Relaxed surfaces of HfTiO4 (P2/c)

Miller indices refer to the conventional cell with roughly a = 4.8 Å, b = 5.6 Å, c = 5.0 Å, beta = 91.0°. A slab's termination, or an adsorbate's site, needn't be the most stable one. Unless it was free, the lattice is the bulk crystal's, which may come from another functional.

A (11-1) slab (6 Hf, 24 O and 6 Ti atoms), relaxed in r2SCAN:
36
Lattice="6.7585 0 0 -3.1815 6.576 0 0 0 23.233" pbc="T T F"
O 1.815 4.839 7.684
O 4.326 2.898 7.779
O -0.99 5.294 7.924
O 0.523 2.299 8.353
Hf 2.471 3.141 8.644
O 2.758 1.015 8.683
Ti -1.053 3.514 8.675
Ti 0.821 5.977 8.678
Hf 0.882 0.147 8.839
O 5.582 0.282 9.36
O 4.035 4.691 9.586
O 0.428 4.685 9.919
O 5.381 2.781 10.51
O 2.365 3.046 10.683
O 0.978 0.59 10.802
O 3.797 0.262 11.377
Hf 5.751 1.006 11.389
Ti 4.042 4.124 11.363
Ti 2.446 1.371 11.859
Hf 0.861 4.449 11.896
O 2.722 5.343 11.917
O -1.25 4.794 12.406
O 0.691 2.528 12.616
O 3.744 2.66 12.627
O 5.522 0.949 13.47
O 2.308 0.731 13.578
O 0.848 5.095 13.91
Hf -1.253 5.324 14.363
Ti 0.653 2.003 14.526
Hf 3.992 2.316 14.608
O 3.685 4.469 14.635
Ti 2.313 6.105 14.67
O -0.876 3.193 14.956
O 0.546 0.237 15.219
O 2.074 2.561 15.368
O 4.454 0.539 15.701

A (11-1) slab with H2O added as an adsorbate (2 H, 6 Hf, 25 O and 6 Ti atoms), relaxed in r2SCAN with the first 12 atoms held:
39
Lattice="6.7585 0 0 -3.1815 6.576 0 0 0 23.233" pbc="T T F"
O 1.859 4.917 6.257
O 4.192 2.936 6.524
O -0.991 5.3 6.619
O 0.413 2.305 6.962
Hf 2.289 3.158 7.337
Ti 0.81 5.952 7.265
O 2.639 1.041 7.389
Ti -1.154 3.526 7.361
Hf 0.82 0.168 7.544
O 5.492 0.327 8.025
O 4.096 4.766 8.333
O 0.652 4.563 8.469
O -1.283 2.851 9.198
O 2.433 2.987 9.37
O 0.84 0.692 9.517
O 3.657 0.152 10.023
Hf 5.521 1.014 10.02
Ti 4.03 4.133 10.078
Ti 2.332 1.362 10.538
Hf 0.79 4.462 10.548
O 2.673 5.314 10.599
O -1.249 4.778 11.081
O 3.914 2.491 11.214
O 0.9 2.635 11.417
O 5.685 0.91 12.093
O 2.304 0.722 12.287
O 0.852 5.149 12.585
Hf -1.22 5.315 13.142
Ti 0.728 1.979 13.246
Hf 4.043 2.296 13.235
O 3.679 4.446 13.219
Ti 2.404 6.054 13.228
O -0.854 3.142 13.604
O 0.545 0.212 13.95
O 2.162 2.505 14.117
O 4.571 0.569 14.34
H 0.353 6.369 14.974
O -0.469 5.748 15.157
H -1.135 6.305 15.584

A (11-1) slab with H2O added as an adsorbate (2 H, 6 Hf, 25 O and 6 Ti atoms), relaxed in r2SCAN with the first 12 atoms held:
39
Lattice="6.7585 0 0 -3.1815 6.576 0 0 0 23.233" pbc="T T F"
O 1.859 4.917 6.257
O 4.192 2.936 6.524
O -0.991 5.3 6.619
O 0.413 2.305 6.962
Hf 2.289 3.158 7.337
Ti 0.81 5.952 7.265
O 2.639 1.041 7.389
Ti -1.154 3.526 7.361
Hf 0.82 0.168 7.544
O 5.492 0.327 8.025
O 4.096 4.766 8.333
O 0.652 4.563 8.469
O -1.293 2.836 9.186
O 2.42 3.002 9.383
O 0.851 0.69 9.514
O 3.671 0.129 10.03
Hf 5.536 1.005 10.086
Ti 4.033 4.107 10.054
Ti 2.348 1.348 10.508
Hf 0.853 4.465 10.537
O 2.704 5.334 10.537
O -1.229 4.782 11.058
O 3.959 2.444 11.169
O 0.868 2.613 11.396
O 5.675 0.887 12.188
O 2.295 0.725 12.257
O 0.872 5.162 12.574
Hf -1.236 5.29 13.016
O 3.734 4.361 13.141
Ti 0.703 1.91 13.206
Hf 4.079 2.271 13.206
Ti 2.313 6.044 13.488
O -0.798 3.155 13.631
O 0.601 0.132 13.951
O 2.136 2.507 14.087
O 4.459 0.615 14.402
H 2.09 3.848 14.916
O 2.153 4.803 15.232
H 1.427 5 15.83

A (11-1) slab with H2O added as an adsorbate (2 H, 6 Hf, 25 O and 6 Ti atoms), relaxed in r2SCAN with the first 12 atoms held:
39
Lattice="6.7585 0 0 -3.1815 6.576 0 0 0 23.233" pbc="T T F"
O 1.859 4.917 6.257
O 4.192 2.936 6.524
O -0.991 5.3 6.619
O 0.413 2.305 6.962
Hf 2.289 3.158 7.337
Ti 0.81 5.952 7.265
O 2.639 1.041 7.389
Ti -1.154 3.526 7.361
Hf 0.82 0.168 7.544
O 5.492 0.327 8.025
O 4.096 4.766 8.333
O 0.652 4.563 8.469
O -1.289 2.845 9.193
O 2.434 3.003 9.369
O 0.843 0.669 9.523
O 3.671 0.137 10.008
Hf 5.524 1.007 10.011
Ti 4.085 4.122 10.086
Ti 2.338 1.355 10.544
Hf 0.802 4.454 10.542
O 2.698 5.3 10.744
O -1.218 4.764 11.051
O 3.917 2.481 11.188
O 0.921 2.614 11.4
O 5.69 0.922 12.064
O 2.376 0.708 12.292
O 0.861 5.095 12.599
Ti 2.497 5.918 13.014
Ti 0.717 1.951 13.229
Hf 4.024 2.256 13.205
O 3.722 4.409 13.163
Hf -1.157 5.29 13.25
O -0.851 3.073 13.592
O 0.514 0.172 13.864
O 2.165 2.504 14.083
O 4.609 0.52 14.293
H 3.916 0.006 14.8
O -0.477 5.589 15.116
H -1.064 5.978 15.769

A (11-1) slab with NH3 added as an adsorbate (3 H, 6 Hf, 1 N, 24 O and 6 Ti atoms), relaxed in r2SCAN with the first 12 atoms held:
40
Lattice="6.7585 0 0 -3.1815 6.576 0 0 0 23.233" pbc="T T F"
O 1.859 4.917 6.257
O 4.192 2.936 6.524
O -0.991 5.3 6.619
O 0.413 2.305 6.962
Hf 2.289 3.158 7.337
Ti 0.81 5.952 7.265
O 2.639 1.041 7.389
Ti -1.154 3.526 7.361
Hf 0.82 0.168 7.544
O 5.492 0.327 8.025
O 4.096 4.766 8.333
O 0.652 4.563 8.469
O -1.295 2.832 9.185
O 2.427 3.007 9.378
O 0.846 0.696 9.511
O 3.673 0.129 10.042
Hf 5.532 1.003 10.091
Ti 4.042 4.105 10.055
Ti 2.336 1.355 10.5
Hf 0.86 4.468 10.537
O 2.712 5.334 10.545
O -1.219 4.759 11.064
O 3.956 2.44 11.176
O 0.906 2.636 11.405
O 2.225 0.689 12.22
O 5.709 0.904 12.188
O 0.882 5.174 12.599
Hf -1.23 5.308 13.021
Ti 0.755 1.906 13.221
Hf 4.132 2.302 13.206
O 3.742 4.382 13.166
Ti 2.311 6.057 13.487
O -0.776 3.176 13.649
O 0.617 0.14 14.005
O 2.186 2.474 14.069
O 4.449 0.642 14.387
H 2.169 3.952 15.2
N 2.267 4.947 15.424
H 3.156 5.098 15.885
H 1.533 5.263 16.043

A (11-1) slab with NH3 added as an adsorbate (3 H, 6 Hf, 1 N, 24 O and 6 Ti atoms), relaxed in r2SCAN with the first 12 atoms held:
40
Lattice="6.7585 0 0 -3.1815 6.576 0 0 0 23.233" pbc="T T F"
O 1.859 4.917 6.257
O 4.192 2.936 6.524
O -0.991 5.3 6.619
O 0.413 2.305 6.962
Hf 2.289 3.158 7.337
Ti 0.81 5.952 7.265
O 2.639 1.041 7.389
Ti -1.154 3.526 7.361
Hf 0.82 0.168 7.544
O 5.492 0.327 8.025
O 4.096 4.766 8.333
O 0.652 4.563 8.469
O -1.307 2.844 9.213
O 2.423 2.994 9.373
O 0.872 0.673 9.509
O 3.698 0.168 10.036
Hf 5.601 1.011 10.05
Ti 3.996 4.096 10.065
Hf 0.805 4.448 10.537
Ti 2.396 1.367 10.56
O 2.674 5.312 10.593
O -1.281 4.821 11.067
O 0.78 2.576 11.339
O 3.845 2.551 11.284
O 5.623 0.899 12.134
O 2.332 0.741 12.299
O 0.82 5.102 12.549
Hf -1.263 5.301 13.012
Ti 0.607 1.964 13.179
O 3.646 4.446 13.28
Ti 2.333 6.034 13.284
Hf 3.94 2.261 13.39
O -0.881 3.178 13.589
O 0.56 0.185 13.924
O 1.991 2.561 14.068
O 4.468 0.443 14.37
N 4.094 2.818 15.698
H 3.815 3.781 15.838
H 5.031 2.682 16.058
H 3.452 2.221 16.206

A (11-1) slab with NH3 added as an adsorbate (3 H, 6 Hf, 1 N, 24 O and 6 Ti atoms), relaxed in r2SCAN with the first 12 atoms held:
40
Lattice="6.7585 0 0 -3.1815 6.576 0 0 0 23.233" pbc="T T F"
O 1.859 4.917 6.257
O 4.192 2.936 6.524
O -0.991 5.3 6.619
O 0.413 2.305 6.962
Hf 2.289 3.158 7.337
Ti 0.81 5.952 7.265
O 2.639 1.041 7.389
Ti -1.154 3.526 7.361
Hf 0.82 0.168 7.544
O 5.492 0.327 8.025
O 4.096 4.766 8.333
O 0.652 4.563 8.469
O -1.298 2.857 9.222
O 2.497 2.948 9.341
O 0.836 0.704 9.522
Hf 5.516 1 10.011
O 3.624 0.19 10.051
Ti 4 4.132 10.078
O 2.63 5.312 10.549
Ti 2.291 1.425 10.552
Hf 0.71 4.563 10.579
O -1.314 4.847 11.106
O 3.875 2.531 11.276
O 0.902 2.72 11.397
O 5.796 0.903 12.058
O 2.246 0.806 12.337
O 0.807 5.236 12.603
Ti 0.638 2.035 13.229
Hf -1.282 5.423 13.155
Hf 3.897 2.414 13.288
O 3.636 4.547 13.277
Ti 2.339 6.174 13.289
O -0.917 3.172 13.598
O 0.504 0.295 14.033
O 2.031 2.658 14.138
O 4.489 0.698 14.323
N -0.543 5.465 15.336
H 0.147 6.228 15.355
H -0.092 4.596 15.6
H -1.29 5.673 15.987

A (11-1) slab (6 Hf, 24 O and 6 Ti atoms), relaxed in r2SCAN with the first 12 atoms held:
36
Lattice="6.7585 0 0 -3.1815 6.576 0 0 0 23.233" pbc="T T F"
O 1.859 4.917 6.257
O 4.192 2.936 6.524
O -0.991 5.3 6.619
O 0.413 2.305 6.962
Hf 2.289 3.158 7.337
Ti 0.81 5.952 7.265
O 2.639 1.041 7.389
Ti -1.154 3.526 7.361
Hf 0.82 0.168 7.544
O 5.492 0.327 8.025
O 4.096 4.766 8.333
O 0.652 4.563 8.469
O -1.307 2.836 9.206
O 2.453 2.993 9.366
O 0.847 0.689 9.516
O 3.659 0.152 10.035
Hf 5.534 0.988 10.044
Ti 4.029 4.101 10.063
Ti 2.323 1.38 10.538
Hf 0.819 4.495 10.559
O 2.694 5.329 10.568
O -1.252 4.793 11.087
O 3.903 2.486 11.236
O 0.904 2.647 11.398
O 5.706 0.919 12.133
O 2.254 0.714 12.269
O 0.862 5.157 12.577
Hf -1.225 5.315 13.059
Ti 0.752 1.955 13.241
O 3.714 4.442 13.212
Hf 4.068 2.325 13.265
Ti 2.364 6.106 13.337
O -0.816 3.178 13.64
O 0.588 0.182 13.985
O 2.165 2.545 14.078
O 4.497 0.566 14.344
